Relaxed point defects in Sr3Fe2O6 (R-3c)

Each is one defect in a periodic cell, named by the atoms that it adds and removes. Nearby atoms may have rearranged, and its site needn't be the most stable one. Unless it was free, the lattice is the bulk crystal's, which may come from another functional.

One interstitial O atom (Fe8O25Sr12), relaxed in r2SCAN+U with the lattice free:
45
Lattice="4.8579 2.8081 3.6704 -4.8842 8.4801 -0.0079 9.8014 -16.9514 10.9757" pbc="T T T"
Sr -3.112 5.938 0.894
O 1.535 0.159 1.309
Sr -1.352 8.525 2.702
Fe 0.024 -0.02 2.757
O 0.624 3.975 2.807
O -1.61 5.927 3.075
O 0.887 6.823 3.159
Fe 4.837 2.793 3.668
O -0.632 1.327 4.117
O 0.042 4.074 4.133
O 1.586 -0.173 4.194
Fe 4.636 -2.538 4.584
Sr 1.826 2.522 4.671
O 3.912 4.084 4.895
O 4.215 1.382 5.007
Fe 0.037 -0.025 5.485
O 3.322 -2.942 6.039
O 5.492 -1.386 6.02
Sr 3.644 -5.62 6.36
O 5.986 -4.189 6.391
Sr 3.053 5.857 6.384
Sr 3.08 -0.284 6.46
O 5.839 -7.237 6.797
Fe 4.956 -2.891 7.331
O 3.997 1.473 7.885
Sr 6.722 -11.578 8.23
Sr 6.148 -0.03 8.245
Sr 6.721 -5.428 8.29
O 3.961 -1.576 8.647
O 4.242 -4.253 8.657
O 6.436 -2.588 8.711
O 5.831 -9.778 9.692
O 5.549 -7.086 9.657
Fe 4.881 -2.813 10.014
Sr 7.995 -8.229 10.061
O 10.403 -7.108 10.495
O 8.235 -5.499 10.453
O 8.81 -12.512 11.458
O 11.343 -11.482 11.533
O 9.162 -9.825 11.504
Sr 11.106 -14.199 11.809
Fe 9.766 -5.683 11.896
Fe 9.747 -11.253 12.713
O 8.223 -5.855 13.296
Sr 12.865 -11.596 13.708
